Relaxed structures: Pnma CaZrO3(010) on R-3m NaInSe2(10-14)

2 cells of CaZrO3(010) on 2 of NaInSe2(10-14), with [10-1] along [1-210]; the film is strained by +4.0% and −1.3% in the plane and −0.8% along its normal. The learned potential PET-MAD placed the film on the substrate, for up to three pairs of terminations. DFT then relaxed up to 6 Å on each side of the interface, with the rest of the substrate held and the rest of the film rigid, and the same atoms of each slab alone.

The interface (20 Ca, 16 In, 16 Na, 60 O, 32 Se and 20 Zr atoms), relaxed in r2SCAN+rVV10:
164
Lattice="7.959 0 0 0 8.2879 0 0 0 56" pbc="T T F"
Se 0.006 5.413 7.459
Se 3.986 5.413 7.459
Na 1.995 3.137 7.672
Na 5.975 3.137 7.672
Se 3.978 0.827 7.787
Se 7.958 0.827 7.787
In 1.994 7.156 7.956
In 5.974 7.156 7.956
In 0 0.967 10.55
In 3.98 0.967 10.55
Na 0 5.081 10.491
Na 3.98 5.081 10.491
Se 1.989 7.309 10.607
Se 5.969 7.309 10.607
Se 1.99 2.865 10.656
Se 5.97 2.865 10.656
Se 0 0.954 13.338
Se 3.98 0.954 13.338
In 1.99 2.878 13.437
In 5.969 2.878 13.437
Na 1.99 7.022 13.437
Na 5.969 7.022 13.437
Se 0 4.801 13.536
Se 3.98 4.801 13.536
Se 1.99 2.865 16.206
Se 5.969 2.865 16.206
Na 0 0.645 16.305
Na 3.98 0.645 16.305
In 0 4.789 16.305
In 3.98 4.789 16.305
Se 1.99 6.712 16.404
Se 5.969 6.712 16.404
Se 0 4.776 19.074
Se 3.98 4.776 19.074
Na 1.99 2.556 19.173
Na 5.969 2.556 19.173
In 1.99 6.699 19.173
In 5.969 6.699 19.173
Se 0 0.335 19.272
Se 3.98 0.335 19.272
Se 1.99 6.687 21.942
Se 5.969 6.687 21.942
In 0 0.322 22.041
In 3.98 0.322 22.041
Na 0 4.466 22.041
Na 3.98 4.466 22.041
Se 1.99 2.246 22.14
Se 5.969 2.246 22.14
Se 7.948 0.333 24.843
Se 3.993 0.343 24.857
In 1.983 2.242 24.871
In 5.983 2.275 24.878
Na 2.011 6.387 24.856
Na 5.954 6.362 24.876
Se 3.969 4.104 25.049
Se 0.019 4.15 25.026
Se 1.902 2.253 27.707
Se 6.038 2.347 27.736
Se 5.892 6.029 27.733
Se 2.075 6.144 27.695
In 3.946 4.125 27.916
In 0.063 4.318 27.896
Na 4.091 0.074 27.97
Na 7.933 8.214 27.957
O 3.623 3.963 30.17
O 0.241 4.578 30.17
O 4.253 0.511 30.287
O 7.545 8.069 30.28
Ca 6.197 1.672 30.473
Ca 2.448 1.944 30.471
Ca 2.186 5.864 30.488
Ca 6.394 6.122 30.48
O 6.08 3.554 31.83
O 0.588 2.019 31.859
O 4.556 6.164 31.875
O 2.106 7.71 31.854
Zr 0.097 4.032 32.188
Zr 4.14 4.107 32.202
Zr 0.153 8.242 32.204
Zr 4.092 8.2 32.205
O 6.084 0.404 32.65
O 3.661 2.05 32.599
O 2.102 4.555 32.554
O 7.658 6.15 32.574
O 0.731 0.206 34.227
Ca 1.944 2.21 34.226
Ca 5.851 2.159 34.208
O 7.809 3.503 34.2
O 4.699 4.358 34.202
Ca 1.876 6.307 34.193
Ca 5.926 6.378 34.22
O 3.817 7.638 34.229
O 6.094 0.359 35.715
O 2.114 4.503 35.715
O 3.72 2.024 35.769
O 7.7 6.168 35.769
Zr 0.124 4.097 36.187
Zr 4.101 4.097 36.187
Zr 0.122 8.241 36.187
Zr 4.104 8.241 36.187
O 0.505 2.027 36.604
O 4.484 6.171 36.604
O 6.091 3.696 36.66
O 2.111 7.84 36.66
O 4.389 0.566 38.171
Ca 2.272 1.819 38.17
Ca 6.327 1.902 38.173
O 3.482 3.852 38.171
O 0.41 4.71 38.171
Ca 2.348 6.046 38.173
Ca 6.251 5.963 38.17
O 7.461 7.995 38.171
O 0.507 2.028 39.737
O 6.092 3.697 39.683
O 4.487 6.172 39.737
O 2.112 7.841 39.683
Zr 0.124 4.098 40.156
Zr 4.104 4.097 40.156
Zr 0.124 8.241 40.156
Zr 4.104 8.242 40.156
O 6.096 0.361 40.627
O 3.722 2.025 40.575
O 2.116 4.505 40.627
O 7.702 6.169 40.575
O 0.743 0.198 42.141
Ca 1.953 2.228 42.14
Ca 5.858 2.151 42.141
O 7.799 3.484 42.141
O 4.723 4.342 42.141
Ca 1.878 6.295 42.141
Ca 5.932 6.372 42.14
O 3.819 7.628 42.141
O 6.094 0.359 43.653
O 3.72 2.024 43.708
O 2.114 4.503 43.653
O 7.7 6.168 43.708
Zr 0.111 4.108 44.108
Zr 4.092 4.127 44.113
Zr 0.113 8.271 44.113
Zr 4.09 8.252 44.108
O 0.5 2.028 44.526
O 4.479 6.172 44.526
O 6.087 3.721 44.647
O 2.107 7.865 44.647
O 4.455 0.51 46.1
O 3.463 3.863 46.105
O 0.475 4.654 46.1
O 7.442 8.007 46.105
Ca 2.191 1.789 46.222
Ca 6.171 5.933 46.222
Ca 6.319 2.001 46.251
Ca 2.34 6.145 46.251
O 0.321 2.097 47.639
O 4.3 6.24 47.639
O 6.06 3.917 47.708
O 2.08 8.061 47.708
Zr 4.202 0.011 47.999
Zr 4.001 3.999 48.005
Zr 0.223 4.155 47.999
Zr 0.021 8.143 48.005
O 3.72 2.049 48.252
O 7.699 6.193 48.252
O 6.087 0.371 48.556
O 2.108 4.515 48.556

The strained slab of Pnma CaZrO3(010) alone (20 Ca, 60 O and 20 Zr atoms), relaxed in r2SCAN+rVV10:
100
Lattice="7.959 0 0 0 8.2879 0 0 0 32" pbc="T T F"
O 4.275 0.589 6.864
O 3.502 3.921 6.863
O 0.298 4.733 6.863
O 7.48 8.065 6.863
Ca 6.202 1.668 7.075
Ca 2.477 1.956 7.057
Ca 2.224 5.812 7.075
Ca 6.456 6.098 7.057
O 0.577 2.041 8.382
O 6.084 3.598 8.361
O 4.556 6.186 8.382
O 2.103 7.74 8.363
Zr 0.119 4.058 8.767
Zr 4.128 4.099 8.779
Zr 0.148 8.243 8.779
Zr 4.098 8.202 8.767
O 6.078 0.485 9.198
O 3.625 2.059 9.184
O 2.099 4.629 9.198
O 7.604 6.202 9.184
O 0.734 0.221 10.8
Ca 1.946 2.225 10.828
Ca 5.859 2.177 10.806
O 7.811 3.506 10.796
O 4.715 4.364 10.8
Ca 1.878 6.321 10.805
Ca 5.926 6.369 10.828
O 3.831 7.65 10.796
O 6.101 0.368 12.301
O 2.122 4.511 12.301
O 3.728 2.033 12.355
O 7.707 6.177 12.355
Zr 0.132 4.106 12.773
Zr 4.109 4.106 12.773
Zr 0.129 8.25 12.773
Zr 4.111 8.25 12.773
O 0.513 2.035 13.19
O 6.098 3.704 13.246
O 4.492 6.179 13.19
O 2.119 7.848 13.246
O 4.397 0.575 14.757
Ca 2.279 1.827 14.756
Ca 6.334 1.91 14.759
O 3.489 3.86 14.757
O 0.417 4.719 14.757
Ca 6.259 5.971 14.756
Ca 2.355 6.054 14.759
O 7.469 8.004 14.757
O 0.515 2.036 16.323
O 6.099 3.705 16.269
O 4.494 6.18 16.323
O 2.12 7.849 16.269
Zr 0.132 4.106 16.742
Zr 4.111 4.105 16.742
Zr 0.132 8.249 16.742
Zr 4.112 8.25 16.742
O 6.103 0.369 17.213
O 3.73 2.034 17.161
O 2.123 4.513 17.213
O 7.709 6.178 17.161
O 0.751 0.207 18.727
Ca 1.96 2.236 18.726
Ca 5.865 2.16 18.727
O 7.806 3.492 18.727
O 4.73 4.351 18.727
Ca 1.886 6.304 18.727
Ca 5.94 6.38 18.726
O 3.827 7.636 18.727
O 6.101 0.368 20.239
O 2.122 4.511 20.239
O 3.728 2.033 20.294
O 7.707 6.177 20.294
Zr 0.118 4.117 20.694
Zr 4.1 4.135 20.699
Zr 0.12 8.279 20.699
Zr 4.098 8.261 20.694
O 0.507 2.036 21.112
O 4.487 6.18 21.112
O 6.095 3.729 21.233
O 2.115 7.874 21.233
O 4.462 0.518 22.686
O 3.47 3.872 22.692
O 0.483 4.662 22.686
O 7.45 8.015 22.692
Ca 2.199 1.798 22.808
Ca 6.327 2.01 22.837
Ca 6.178 5.942 22.808
Ca 2.348 6.154 22.837
O 0.328 2.105 24.226
O 4.308 6.249 24.226
O 6.067 3.925 24.294
O 2.088 8.069 24.294
Zr 4.209 0.019 24.585
Zr 4.008 4.008 24.591
Zr 0.23 4.163 24.585
Zr 0.029 8.152 24.591
O 3.727 2.057 24.838
O 7.707 6.201 24.838
O 6.095 0.38 25.143
O 2.115 4.524 25.143

The interface (20 Ca, 16 In, 16 Na, 60 O, 32 Se and 20 Zr atoms), relaxed in r2SCAN+rVV10:
164
Lattice="7.959 0 0 0 8.2879 0 0 0 56" pbc="T T F"
Se 0.006 5.413 7.553
Se 3.986 5.413 7.553
Na 1.995 3.137 7.766
Na 5.975 3.137 7.766
Se 3.978 0.827 7.881
Se 7.958 0.827 7.881
In 1.994 7.156 8.05
In 5.974 7.156 8.05
In 0 0.967 10.644
In 3.98 0.967 10.644
Na 0 5.081 10.585
Na 3.98 5.081 10.585
Se 1.99 2.865 10.75
Se 5.97 2.865 10.75
Se 1.989 7.309 10.7
Se 5.969 7.309 10.7
Se 0 0.954 13.432
Se 3.98 0.954 13.432
In 1.99 2.878 13.531
In 5.969 2.878 13.531
Na 1.99 7.022 13.531
Na 5.969 7.022 13.531
Se 0 4.801 13.63
Se 3.98 4.801 13.63
Se 1.99 2.865 16.3
Se 5.969 2.865 16.3
Na 0 0.645 16.399
Na 3.98 0.645 16.399
In 0 4.789 16.399
In 3.98 4.789 16.399
Se 1.99 6.712 16.498
Se 5.969 6.712 16.498
Se 0 4.776 19.168
Se 3.98 4.776 19.168
Na 1.99 2.556 19.267
Na 5.969 2.556 19.267
In 1.99 6.699 19.267
In 5.969 6.699 19.267
Se 0 0.335 19.366
Se 3.98 0.335 19.366
Se 1.99 6.687 22.036
Se 5.969 6.687 22.036
In 0 0.322 22.135
In 3.98 0.322 22.135
Na 0 4.466 22.135
Na 3.98 4.466 22.135
Se 1.99 2.246 22.234
Se 5.969 2.246 22.234
Se 7.951 0.339 24.935
Se 3.99 0.325 24.954
In 2.001 2.215 24.954
In 5.96 2.241 24.963
Se 0.01 4.183 25.019
Na 2.032 6.41 24.999
Na 5.925 6.391 25.047
Se 3.97 4.088 25.168
In 0.052 4.354 27.706
Se 1.85 2.248 27.799
Se 6.127 2.327 27.819
Se 2.124 6.089 27.871
Se 5.863 5.992 27.957
In 3.955 4.01 28.089
Na 7.849 0.015 28.446
Na 3.954 0.182 28.651
O 3.902 3.05 30.126
O 5.399 0.327 30.442
O 7.88 7.099 30.381
O 1.338 4.42 30.507
Zr 5.837 2.278 30.707
Zr 1.951 2.401 30.698
Zr 1.822 6.354 30.684
Zr 5.966 6.491 30.735
O 2.212 0.37 30.969
O 7.846 2.087 31.04
O 3.859 6.276 31.075
O 6.142 4.487 31.16
Ca 3.997 0.031 32.517
Ca 0.17 0.172 32.485
Ca 4.144 4.367 32.54
O 5.22 2.121 32.607
O 2.26 2.887 32.612
Ca 0.04 4.185 32.593
O 1.301 6.246 32.639
O 6.186 7.094 32.656
O 7.865 1.968 34.072
O 3.89 6.095 34.125
O 2.267 0.266 34.183
O 6.247 4.411 34.215
Zr 1.895 2.337 34.618
Zr 5.874 2.36 34.617
Zr 1.897 6.502 34.619
Zr 5.875 6.505 34.63
O 1.539 4.401 35.019
O 5.536 0.277 35.059
O 3.889 2.705 35.115
O 7.873 6.846 35.129
Ca 7.63 0.404 36.589
Ca 3.725 0.48 36.588
O 1.612 1.736 36.589
O 6.495 2.594 36.589
Ca 3.651 4.548 36.589
Ca 7.705 4.624 36.588
O 5.592 5.88 36.589
O 2.516 6.738 36.589
O 3.887 2.755 38.101
O 7.866 6.899 38.101
O 5.493 0.277 38.155
O 1.513 4.42 38.155
Zr 1.897 2.35 38.574
Zr 5.874 2.349 38.574
Zr 1.894 6.494 38.574
Zr 5.877 6.494 38.574
O 2.278 0.279 38.991
O 7.863 1.948 39.046
O 6.257 4.423 38.991
O 3.884 6.092 39.046
Ca 4.044 0.071 40.557
Ca 0.141 0.154 40.559
O 5.254 2.104 40.558
O 2.182 2.962 40.558
Ca 0.065 4.215 40.557
Ca 4.12 4.298 40.559
O 1.275 6.248 40.558
O 6.162 7.106 40.558
O 2.28 0.28 42.124
O 7.865 1.949 42.07
O 6.259 4.424 42.124
O 3.885 6.093 42.07
Zr 5.876 2.349 42.542
Zr 1.897 2.35 42.542
Zr 1.897 6.493 42.542
Zr 5.877 6.494 42.542
O 5.495 0.277 42.962
O 3.889 2.757 43.013
O 1.515 4.421 42.962
O 7.868 6.901 43.013
Ca 7.628 0.426 44.511
Ca 3.708 0.466 44.488
O 1.621 1.743 44.513
O 6.482 2.605 44.511
Ca 3.648 4.57 44.511
Ca 7.688 4.61 44.488
O 5.601 5.887 44.513
O 2.502 6.749 44.511
O 5.381 0.306 46.134
O 3.859 2.886 46.125
O 1.401 4.45 46.134
O 7.839 7.03 46.125
Zr 5.89 2.351 46.538
Zr 1.91 6.495 46.538
Zr 1.88 2.306 46.55
Zr 5.859 6.45 46.55
O 2.337 0.289 46.931
O 7.844 1.839 46.941
O 6.317 4.433 46.931
O 3.865 5.983 46.941
Ca 3.976 4.059 48.246
Ca 7.955 8.203 48.246
Ca 4.238 0.21 48.261
Ca 0.259 4.354 48.261
O 5.27 2.174 48.459
O 2.052 2.975 48.457
O 1.291 6.318 48.459
O 6.031 7.119 48.457

The strained slab of Pnma CaZrO3(010) alone (20 Ca, 60 O and 20 Zr atoms), relaxed in r2SCAN+rVV10:
100
Lattice="7.959 0 0 0 8.2879 0 0 0 32" pbc="T T F"
O 3.891 2.745 6.831
O 7.871 6.889 6.833
O 5.537 0.311 7.173
O 1.558 4.455 7.172
Zr 5.782 2.274 7.416
Zr 2.007 2.42 7.42
Zr 1.803 6.418 7.416
Zr 5.986 6.564 7.42
O 7.848 2.199 7.715
O 3.868 6.343 7.716
O 2.087 0.35 7.78
O 6.066 4.494 7.78
Ca 3.968 0.041 9.186
Ca 0.144 0.283 9.153
Ca 7.948 4.185 9.186
Ca 4.125 4.426 9.155
O 5.24 2.118 9.312
O 2.279 2.9 9.317
O 1.26 6.262 9.313
O 6.258 7.044 9.317
O 7.871 1.998 10.766
O 3.891 6.142 10.767
O 2.263 0.28 10.889
O 6.242 4.424 10.888
Zr 1.897 2.365 11.314
Zr 5.87 2.382 11.307
Zr 1.89 6.526 11.307
Zr 5.877 6.51 11.314
O 5.553 0.279 11.73
O 1.574 4.423 11.73
O 3.895 2.697 11.829
O 7.874 6.841 11.83
Ca 7.633 0.414 13.274
Ca 3.728 0.491 13.272
O 1.615 1.747 13.273
O 6.498 2.605 13.274
Ca 3.653 4.558 13.274
Ca 7.707 4.635 13.272
O 5.594 5.891 13.273
O 2.518 6.749 13.274
O 5.495 0.287 14.84
O 3.889 2.766 14.786
O 1.516 4.431 14.84
O 7.869 6.91 14.786
Zr 1.899 2.36 15.258
Zr 5.876 2.36 15.258
Zr 1.897 6.504 15.258
Zr 5.879 6.504 15.258
O 2.28 0.29 15.675
O 7.866 1.959 15.731
O 6.26 4.434 15.675
O 3.886 6.103 15.731
Ca 4.047 0.082 17.242
Ca 0.143 0.165 17.244
O 5.257 2.114 17.243
O 2.185 2.973 17.242
Ca 0.067 4.226 17.242
Ca 4.123 4.308 17.244
O 1.277 6.258 17.243
O 6.164 7.117 17.242
O 2.282 0.291 18.808
O 7.867 1.96 18.755
O 6.262 4.435 18.808
O 3.888 6.104 18.755
Zr 1.9 2.361 19.227
Zr 5.879 2.36 19.227
Zr 1.899 6.504 19.227
Zr 5.879 6.505 19.227
O 5.497 0.288 19.646
O 1.518 4.432 19.646
O 3.891 2.768 19.698
O 7.87 6.912 19.698
Ca 7.63 0.437 21.196
Ca 3.711 0.476 21.173
O 1.624 1.754 21.198
O 6.484 2.616 21.195
Ca 3.65 4.581 21.196
Ca 7.691 4.621 21.173
O 5.603 5.897 21.198
O 2.505 6.76 21.195
O 5.383 0.316 22.819
O 3.862 2.897 22.809
O 1.404 4.46 22.819
O 7.841 7.04 22.809
Zr 1.882 2.317 23.235
Zr 5.892 2.361 23.223
Zr 1.913 6.505 23.223
Zr 5.862 6.461 23.235
O 2.34 0.3 23.616
O 7.847 1.85 23.626
O 6.319 4.444 23.616
O 3.867 5.994 23.626
Ca 4.241 0.221 24.946
Ca 3.978 4.07 24.93
Ca 0.261 4.365 24.946
Ca 7.958 8.214 24.93
O 5.273 2.185 25.144
O 2.054 2.986 25.142
O 1.293 6.329 25.144
O 6.034 7.13 25.142
